Relaxed surfaces of Pt7IrFO15 (P32)

Miller indices refer to the conventional cell with roughly a = 7.0 Å, c = 17.2 Å. A slab's termination, or an adsorbate's site, needn't be the most stable one. Unless it was free, the lattice is the bulk crystal's, which may come from another functional.

A (0001) slab (3 F, 3 Ir, 45 O and 21 Pt atoms), relaxed in r2SCAN with the first 30 atoms held:
72
Lattice="6.9866 0 0 -3.4933 6.0506 0 0 0 30.598" pbc="T T F"
O 0.405 0.439 12.032
O 2.905 2.245 11.98
O 0.036 3.401 11.987
F 5.286 1.655 12.869
O 2.259 4.628 12.895
O -0.601 5.796 12.863
O -2.301 4.043 13.806
Pt 1.165 0 13.852
Pt 2.94 3.022 13.864
Pt -0.521 3.074 13.901
Pt 1.149 5.961 13.889
O 1.2 2.038 13.996
O 6.394 0.355 14.792
O 3.577 1.355 14.823
O 0.38 4.481 14.958
O -1.278 2.629 15.727
O 2.915 3.889 15.707
O -1.748 5.731 15.744
Pt 2.952 1.021 16.639
Pt -0.569 1.013 16.707
O 1.192 2.035 16.69
Pt -2.315 4.041 16.719
Ir 1.193 4.031 16.712
O 4.691 0.002 16.859
O 3.985 2.412 17.683
O -0.566 4.319 17.69
O 3.672 5.48 17.735
F 2.284 0.646 18.572
O -0.615 1.78 18.599
O 1.827 3.673 18.566
F 2.943 3.879 7.086
O -1.25 2.661 7.162
O -1.634 5.643 7.183
O 4.618 0.015 7.929
O 1.143 2.033 7.884
Pt -0.624 1.091 8.147
Pt 1.155 4.041 8.117
Pt 2.856 0.941 8.173
Pt -2.256 4.047 8.156
O 3.938 2.415 9.116
O 3.475 5.393 9.089
O -0.555 4.22 9.157
O -0.591 1.718 10.04
O 2.1 0.536 10.062
O 1.781 3.664 10.09
O 4.622 0.009 10.823
Pt 4.616 2.05 10.916
Pt 1.161 2.022 11.034
Pt 2.907 5.049 10.986
Ir -0.594 5.051 11.004
O -2.343 4.057 11.16
O 1.157 6.025 19.464
Pt 4.65 1.995 19.579
Pt 1.108 2.061 19.576
Pt -0.581 4.983 19.619
Pt 2.906 5.033 19.575
O 4.657 3.999 19.819
O 0.557 0.364 20.482
O 2.876 2.29 20.509
O 0.159 3.457 20.638
O 5.387 1.635 21.443
O -0.621 5.832 21.44
O 2.317 4.634 21.457
Pt 2.965 2.898 22.411
Ir -0.519 3.063 22.406
Pt -2.432 6.025 22.426
Pt 1.164 6.022 22.427
O 4.686 3.984 22.624
O 1.144 1.992 22.69
O 6.375 0.201 23.405
O 3.602 1.349 23.399
O 0.419 4.422 23.362

A (0001) slab (3 F, 3 Ir, 45 O and 21 Pt atoms), relaxed in r2SCAN with the first 30 atoms held:
72
Lattice="6.9866 0 0 -3.4933 6.0506 0 0 0 30.6805" pbc="T T F"
O 3.482 5.36 11.949
O 4.025 2.42 11.979
O -0.577 4.139 12.114
O 2.161 0.58 12.863
O -0.596 1.671 12.901
O 1.856 3.63 12.883
O 4.628 0.015 13.847
Pt 4.627 2.046 13.795
Pt 1.152 2.025 13.875
Ir -0.594 5.068 13.869
Pt 2.9 5.052 13.863
O 4.639 4.061 14.016
O 2.905 2.245 14.84
O 0.036 3.401 14.847
O 0.405 0.439 14.891
F 5.286 1.655 15.729
O -0.601 5.796 15.723
O 2.259 4.628 15.755
Pt 1.165 0 16.711
Pt 2.94 3.022 16.724
O -2.301 4.043 16.665
Pt 1.149 5.961 16.748
Pt -0.521 3.074 16.761
O 1.2 2.038 16.856
O 6.394 0.355 17.652
O 3.577 1.355 17.682
O 0.38 4.481 17.817
O -1.278 2.629 18.587
O 2.915 3.889 18.566
O -1.748 5.731 18.604
O 2.101 4.601 7.095
O 5.391 1.532 7.224
O -0.616 5.757 7.171
O 1.032 1.973 7.921
Pt 2.755 3.001 7.955
O 4.582 3.937 7.971
Pt -2.3 5.992 8.132
Ir -0.727 2.905 8.2
Pt 1.105 5.991 8.151
O 6.394 0.135 9.146
O 3.502 1.42 9.076
O 0.388 4.34 9.154
O -1.315 2.587 10.019
O -1.682 5.687 10.093
F 2.915 3.826 10.18
O 1.127 2.029 10.765
Pt 2.888 1.036 10.993
Pt 6.394 0.977 10.989
Pt 1.086 4.046 11.059
Pt -2.263 4.07 11.083
O 4.609 0.007 11.195
Pt 2.952 1.021 19.509
O 1.191 2.045 19.526
Pt -0.569 1.03 19.589
Pt -2.305 4.038 19.553
Ir 1.197 4.033 19.606
O 4.697 0.017 19.805
O 3.956 2.447 20.514
O -0.552 4.411 20.456
O 3.685 5.481 20.571
F 2.292 0.593 21.438
O -0.647 1.857 21.443
O 1.827 3.719 21.445
Pt 4.532 1.988 22.423
Pt 2.976 5.126 22.413
Pt 1.122 2.053 22.469
Pt -0.528 4.873 22.509
O 4.661 3.989 22.725
O 1.166 6.018 22.67
O 0.536 0.407 23.381
O 2.858 2.195 23.412
O 0.144 3.37 23.508

A (10-10) slab (6 F, 6 Ir, 90 O and 42 Pt atoms), relaxed in r2SCAN with the first 53 atoms held:
144
Lattice="6.9866 0 0 0 17.1094 0 0 0 26.233" pbc="T T F"
O 1.827 4.699 10.93
F 2.911 10.408 10.853
O 1.856 13.266 10.974
O 0.198 6.794 11.122
O 0.036 15.229 11.203
Pt 6.466 0.034 11.529
Pt 2.901 8.474 11.62
Ir 6.388 8.548 11.602
Pt 2.94 17.106 11.581
O 5.709 1.86 11.975
O 5.761 10.402 11.971
O 3.985 3.816 12.191
O 4.025 12.362 12.184
O 2.879 6.659 12.328
O 2.905 15.222 12.358
Pt 1.095 5.724 12.529
O 1.2 0.129 12.565
O 1.192 2.823 12.568
Pt 4.641 5.7 12.61
O 1.15 8.695 12.616
O 1.142 11.345 12.567
Pt 4.627 14.178 12.557
Pt 1.152 14.258 12.579
O 6.372 4.731 12.824
O 6.391 13.283 12.932
F 5.286 16.111 12.949
O 5.404 7.542 13.022
O 3.577 0.955 13.248
O 3.59 9.519 13.211
Pt 2.952 2.771 13.583
Pt 6.418 2.84 13.59
Pt 2.899 11.403 13.569
Pt 6.404 11.391 13.595
F 2.284 4.705 13.958
O 2.161 13.246 14.023
O 6.394 0.925 14.249
O 0.405 15.274 14.164
O 0.604 6.628 14.268
O 6.404 9.571 14.473
O 4.691 2.992 14.602
O 4.652 5.641 14.633
Pt 1.162 8.543 14.618
Pt 4.657 8.555 14.619
O 4.621 11.535 14.584
O 4.628 14.229 14.589
Pt 1.165 17.094 14.604
Pt 4.642 0.021 14.693
O 2.915 7.563 14.812
O 1.746 1.877 14.923
O 2.892 16.105 14.858
O 1.849 10.435 14.961
O 0.178 3.868 15.174
O 6.976 12.331 15.294
O 0.108 0.765 7.154
O 0.048 9.47 7.295
O 4.835 1.66 7.398
O 4.736 10.253 7.435
O 2.779 0.431 7.587
O 2.725 9.003 7.646
Pt 6.56 2.486 7.761
F 5.988 4.514 7.938
Pt 6.409 11.166 7.905
Pt 3.113 2.343 8.015
O 3.897 6.427 8.047
Pt 4.513 8.223 8.04
Pt 3.027 10.929 8.044
O 3.847 14.993 8.024
Pt 4.551 16.758 7.988
O 5.899 13.054 8.099
Pt 1.127 16.911 8.436
O 1.218 5.645 8.544
Pt 1.083 8.431 8.525
O 1.321 2.916 8.609
O 1.244 11.622 8.597
O 1.199 14.283 8.602
O 6.292 15.959 8.603
O 6.281 7.491 8.705
O 3.75 3.879 9.082
O 3.731 12.44 9.077
Pt 2.917 5.68 9.539
Ir 6.463 14.204 9.486
Pt 6.478 5.68 9.562
Pt 2.926 14.25 9.551
O 2.336 7.553 9.909
O 2.275 16.11 9.947
O 0.374 1.081 10.158
O 0.415 9.537 10.216
O 6.472 3.8 10.322
Pt 4.849 11.439 10.466
O 6.499 12.505 10.499
O 4.7 14.357 10.515
O 4.713 0.011 10.573
Ir 1.202 2.845 10.598
Pt 4.707 2.868 10.554
O 4.693 5.832 10.575
Pt 1.137 11.443 10.582
O 2.923 1.849 10.73
O 4.688 8.533 10.686
Pt 6.429 5.674 15.56
Pt 6.405 14.229 15.554
Ir 2.873 14.287 15.582
Pt 2.929 5.759 15.67
O 5.835 7.558 15.901
O 5.68 16.068 16.034
O 3.889 1.075 16.207
O 3.955 9.533 16.283
O 2.974 3.837 16.384
O 2.918 12.377 16.361
O 1.168 14.187 16.431
Ir 4.738 2.865 16.649
O 1.16 5.864 16.593
O 1.103 8.466 16.64
Pt 4.613 11.439 16.631
O 1.164 16.916 16.618
Pt 1.217 2.859 16.691
Pt 1.247 11.415 16.705
O 6.408 1.888 16.936
O 5.589 4.604 16.95
O 5.47 13.22 16.988
F 6.375 10.409 17.118
O 3.63 6.768 17.208
O 3.512 15.216 17.208
Pt 2.947 0.064 17.609
Pt 6.375 17.042 17.607
Pt 6.182 8.304 17.713
Ir 2.822 8.575 17.689
O 2.148 1.781 18.081
O 2.187 10.308 18.109
O 0.667 3.903 18.321
Pt 4.454 5.227 18.422
O 0.684 12.439 18.376
Pt 4.128 13.68 18.375
O 4.497 3.251 18.506
O 6.21 6.52 18.533
O 4.669 0.134 18.56
Pt 1.225 5.738 18.625
O 4.509 8.645 18.635
O 4.469 11.785 18.6
O 6.562 15.322 18.571
Pt 1.111 14.212 18.777
O 1.757 7.632 18.944
F 1.912 16.306 19.102
O 2.86 5.186 19.406
O 2.722 13.884 19.64

A (01-11) slab (6 F, 6 Ir, 90 O and 42 Pt atoms), relaxed in r2SCAN with the first 60 atoms held:
144
Lattice="6.9866 0 0 -3.4933 18.1478 0 0 0 27.2875" pbc="T T F"
O 2.915 4.472 11.445
O 2.879 9.554 11.359
O 2.259 1.575 11.685
O -1.583 10.618 11.719
O 4.686 2.628 11.933
Pt 1.095 8.74 11.86
Pt 4.641 8.744 11.945
O -2.365 14.903 11.86
Pt -0.593 17.798 11.917
Ir 2.899 17.798 11.899
O 3.985 6.828 12.178
O -0.011 15.891 12.264
O -0.583 13.014 12.41
O -0.615 7.902 12.469
O 5.709 4.911 12.626
O 1.849 13.991 12.583
O 4.639 0.125 12.799
Pt -0.521 3.042 12.815
Pt 2.94 3.024 12.876
O 1.192 6.018 12.864
Pt -2.329 12.105 12.887
Pt 1.162 12.093 12.89
O 0.036 1.128 13.145
O 0.604 10.172 13.198
O 2.915 11.234 13.399
O 2.916 16.454 13.36
F 2.284 8.255 13.547
O -1.638 17.349 13.584
O 1.2 3.477 13.76
Pt 2.952 6.307 13.838
Pt -0.569 6.374 13.822
Pt -2.402 15.483 13.785
Pt 1.25 15.47 13.786
O 4.652 9.363 13.871
O 3.577 4.484 14.128
O 4.024 13.572 14.122
O 2.905 1.507 14.237
F -0.583 14.614 14.423
F 5.286 2.542 14.497
O -1.149 11.632 14.472
O 4.691 6.855 14.725
Pt 4.627 0.588 14.773
Pt 1.152 0.671 14.766
Pt -0.582 9.733 14.779
Pt 2.923 9.806 14.836
O 1.167 12.757 14.814
O 0.178 7.871 14.972
O 0.531 16.9 15.026
O -0.593 4.788 15.081
O 1.746 5.91 15.4
O 2.897 18.018 15.424
O 2.268 14.981 15.479
Pt 1.165 4.02 15.73
O 1.165 10.219 15.721
Ir 2.895 13.11 15.748
O -2.351 16.069 15.727
Pt 4.642 4.085 15.802
Pt -0.592 13.047 15.791
O 0.405 2.158 15.922
O 3.691 11.296 15.882
O 4.679 4.049 7.428
F -1.018 6.313 7.813
O 1.165 7.598 8.187
Pt -0.583 4.318 8.282
O 0.004 2.499 8.38
Pt 3.067 4.335 8.379
O 2.653 17.031 8.493
F 1.39 0.43 8.694
O 2.507 9.711 8.704
O 1.226 4.828 9.072
Pt -0.463 7.792 9.126
Pt 2.85 7.913 9.117
O 2.797 2.562 9.155
O 3.671 6.009 9.239
O 4.733 10.831 9.163
Pt -2.654 16.592 9.156
O 3.902 14.76 9.298
Pt 1.003 16.432 9.384
O -0.809 15.818 9.535
O -0.923 12.96 9.675
O 5.347 3.803 9.898
O 1.206 14.308 9.857
Pt 4.545 1.898 9.957
Pt 1.033 1.978 9.977
O 4.691 8.232 9.982
Pt 3.026 11.066 10.004
O 3.755 0.08 10.071
Ir -0.669 11.215 10.099
O 0.173 9.309 10.183
O -0.568 6.107 10.385
O 6.291 1.055 10.49
O 1.858 7.2 10.767
O 1.143 11.575 10.902
Pt -0.58 14.405 10.946
Pt 2.913 14.425 10.941
Ir 1.171 5.385 10.974
Pt 4.663 5.388 10.974
O 2.181 16.311 10.954
O -2.349 17.515 10.993
O 3.678 12.583 11.145
O 0.578 3.47 11.242
O 2.985 8.294 16.174
O 2.866 3.143 16.305
O 2.28 0.21 16.38
O -1.626 9.306 16.478
Ir 4.742 7.43 16.591
O -2.361 13.639 16.586
Pt -0.555 16.444 16.644
Pt 2.898 16.437 16.647
O 4.594 1.363 16.7
O 3.939 5.668 16.738
Pt 1.247 7.44 16.738
O 0.145 14.56 16.895
O -0.537 11.661 17.192
O -0.562 6.812 17.391
O 1.914 12.703 17.427
O 1.151 16.918 17.507
Pt 6.354 1.635 17.646
O 5.553 3.476 17.56
Pt 1.33 10.755 17.613
Ir 2.85 1.694 17.727
O 1.035 4.526 17.682
Pt 4.635 10.943 17.693
O 0.699 8.941 17.916
O 3.379 17.874 17.874
O 3.015 15.023 18.094
Pt -0.8 5.112 18.401
O 2.237 6.814 18.35
O 2.963 10.194 18.359
O -1.421 16.072 18.404
Pt 2.837 4.971 18.531
Pt -2.114 14.151 18.573
O 1.091 1.806 18.712
Pt 1.213 14.372 18.671
O 3.249 3.138 18.899
Pt -1.993 17.957 18.936
O 4.328 12.314 18.95
O 4.576 5.379 19.342
O -0.476 13.65 19.345
O 5.544 1.291 19.392
O 3.254 0.424 19.456
Pt 1.505 17.622 19.619
O 1.042 15.752 19.947
F 3.414 17.106 20.2
